Relaxed structures: Fm-3m HfN(100) on I-42m Cu2ZnGeS4(001)

5 cells of HfN(100) on 2 of Cu2ZnGeS4(001), with [031] along [110]; the film is strained by +4.3% and +4.3% in the plane and −1.2% along its normal. The learned potential PET-MAD placed the film on the substrate, for up to three pairs of terminations. DFT then relaxed up to 6 Å on each side of the interface, with the rest of the substrate held and the rest of the film rigid, and the same atoms of each slab alone.

The interface (20 Cu, 10 Ge, 30 Hf, 30 N, 40 S and 10 Zn atoms), relaxed in r2SCAN+rVV10:
140
Lattice="5.2623 5.2623 0 -5.2623 5.2623 0 0 0 51.2" pbc="T T F"
Cu -2.64 5.267 6.518
Cu 2.623 5.267 6.518
S 1.218 1.538 6.776
S -1.231 3.737 6.775
S 1.218 6.801 6.776
S -1.231 8.999 6.775
Zn -0.003 0.003 8.108
Zn -0.003 5.266 8.108
Ge -2.634 2.635 8.153
Ge 2.628 2.635 8.153
S -3.903 3.926 9.506
S 1.359 3.926 9.506
S -1.363 6.61 9.506
S 3.899 6.61 9.506
Cu 0.004 2.632 10.783
Cu -2.63 5.265 10.809
Cu 2.632 5.265 10.809
Cu 0.004 7.895 10.783
S 1.276 1.276 12.103
S -1.276 3.986 12.103
S 3.986 3.986 12.103
S 1.276 6.538 12.103
Ge 0 0 13.448
Zn -2.631 2.631 13.448
Zn 2.631 2.631 13.448
Ge 0 5.262 13.448
S -1.276 1.276 14.794
S -3.986 3.986 14.794
S 1.276 3.986 14.794
S -1.276 6.538 14.794
Cu 0 2.631 16.093
Cu -2.631 5.262 16.093
Cu 2.631 5.262 16.093
Cu 0 7.894 16.093
S 1.355 1.355 17.393
S -1.355 3.907 17.393
S 3.907 3.907 17.393
S 1.355 6.617 17.393
Zn 0 0 18.738
Ge -2.631 2.631 18.738
Ge 2.631 2.631 18.738
Zn 0 5.262 18.738
S -1.355 1.355 20.084
S -3.907 3.907 20.084
S 1.355 3.907 20.084
S -1.355 6.617 20.084
Cu 0 2.631 21.383
Cu -2.631 5.262 21.383
Cu 2.631 5.262 21.383
Cu 0 7.894 21.383
S 1.276 1.276 22.683
S -1.276 3.986 22.683
S 3.986 3.986 22.683
S 1.276 6.538 22.683
Ge 0 0 24.028
Zn -2.631 2.631 24.028
Zn 2.631 2.631 24.028
Ge 0 5.262 24.028
S -1.276 1.276 25.374
S -3.986 3.986 25.374
S 1.276 3.986 25.374
S -1.276 6.538 25.374
Cu 0.099 2.527 26.64
Cu -2.614 5.244 26.698
Cu 2.5 5.397 26.659
Cu -0.021 7.914 26.736
S -1.256 3.835 27.874
S 3.862 4.08 27.863
S -3.861 6.593 28.031
S 1.245 6.579 28.132
Zn -0.217 0.243 29.276
Ge -2.838 2.962 29.286
Ge -2.26 7.735 29.341
Zn 0.044 4.976 29.424
S -1.341 1.804 30.749
S 1.551 3.718 30.814
Cu -3.487 4.561 30.873
S -1.625 5.66 31.016
S -0.249 9.087 31.067
Cu 3.025 5.191 31.618
Hf -1.194 2.24 33.411
Hf 1.938 3.255 33.443
Hf -2.189 5.423 33.414
Hf -0.011 9.6 33.449
N 0.934 1.214 33.533
N -0.1 4.317 33.579
N 3.02 5.409 33.599
Hf 0.877 6.452 33.572
N -1.153 7.477 33.623
N 2.001 8.48 33.562
N -1.17 2.217 35.618
N 1.981 3.294 35.637
Hf 0.948 1.174 35.748
N -2.206 5.39 35.658
Hf 3.091 5.377 35.737
N 0.941 6.431 35.654
N -0.104 9.589 35.669
Hf -3.249 3.314 35.755
Hf -0.139 4.293 35.753
Hf -1.2 7.501 35.764
Hf -1.151 2.242 37.928
Hf 2.008 3.255 37.934
Hf -2.234 5.37 37.943
Hf 0.933 6.439 37.935
Hf -0.102 9.617 37.942
N 0.942 1.176 38.002
N -0.098 4.341 38.001
N 3.038 5.387 37.984
N -1.155 7.485 38.007
N 1.985 8.533 38.002
Hf 0.943 1.175 40.186
N -1.162 2.227 40.186
Hf -3.267 3.28 40.186
N 1.995 3.28 40.186
Hf -0.11 4.332 40.186
N -2.215 5.385 40.186
Hf 3.048 5.385 40.186
N 0.943 6.437 40.186
Hf -1.162 7.49 40.186
N -0.11 9.595 40.186
N 0.94 1.177 42.439
Hf -1.164 2.227 42.411
N -3.269 3.282 42.439
Hf 1.994 3.279 42.411
N -0.112 4.334 42.439
Hf -2.216 5.384 42.411
N 3.045 5.387 42.439
Hf 0.941 6.436 42.411
N -1.165 7.492 42.439
Hf -0.111 9.594 42.411
Hf 0.94 1.177 44.535
Hf -3.269 3.282 44.535
Hf -0.112 4.334 44.535
Hf 3.045 5.387 44.535
Hf -1.164 7.492 44.535
N -1.165 2.231 44.701
N 1.992 3.283 44.701
N -2.217 5.388 44.701
N 0.94 6.44 44.701
N -0.113 9.598 44.701

The strained slab of Fm-3m HfN(100) alone (30 Hf and 30 N atoms), relaxed in r2SCAN+rVV10:
60
Lattice="5.2623 5.2623 0 -5.2623 5.2623 0 0 0 25.6" pbc="T T F"
N 0.949 1.187 7.205
N -3.261 3.291 7.205
N -0.103 4.344 7.205
N 3.054 5.396 7.205
N -1.156 7.501 7.205
Hf -1.156 2.239 7.346
Hf 2.002 3.291 7.346
Hf -2.208 5.396 7.346
Hf 0.949 6.449 7.346
Hf -0.103 9.606 7.346
N -1.156 2.239 9.416
N 2.001 3.291 9.416
N -2.209 5.396 9.416
N 0.949 6.449 9.416
N -0.104 9.606 9.416
Hf 0.949 1.187 9.508
Hf -3.261 3.292 9.508
Hf -0.104 4.344 9.508
Hf 3.054 5.396 9.508
Hf -1.156 7.501 9.508
N 0.948 1.187 11.737
Hf -1.157 2.239 11.665
N -3.262 3.292 11.737
Hf 2.001 3.292 11.665
N -0.104 4.344 11.737
Hf -2.209 5.396 11.665
N 3.053 5.397 11.737
Hf 0.948 6.449 11.665
N -1.157 7.502 11.737
Hf -0.104 9.606 11.665
Hf 0.948 1.187 13.91
N -1.157 2.24 13.91
Hf -3.262 3.292 13.91
N 2 3.292 13.91
Hf -0.105 4.345 13.91
N -2.21 5.397 13.91
Hf 3.053 5.397 13.91
N 0.948 6.45 13.91
Hf -1.157 7.502 13.91
N -0.105 9.607 13.91
Hf -1.159 2.239 16.135
Hf 1.998 3.291 16.135
Hf -2.211 5.396 16.135
Hf 0.946 6.449 16.135
Hf -0.106 9.606 16.135
N 0.945 1.189 16.163
N -3.265 3.294 16.163
N -0.107 4.346 16.163
N 3.05 5.399 16.163
N -1.16 7.504 16.163
Hf 0.945 1.189 18.259
Hf -3.265 3.294 18.259
Hf -0.107 4.346 18.259
Hf 3.05 5.399 18.259
Hf -1.16 7.504 18.259
N -1.16 2.243 18.425
N 1.997 3.295 18.425
N -2.213 5.4 18.425
N 0.945 6.453 18.425
N -0.108 9.61 18.425
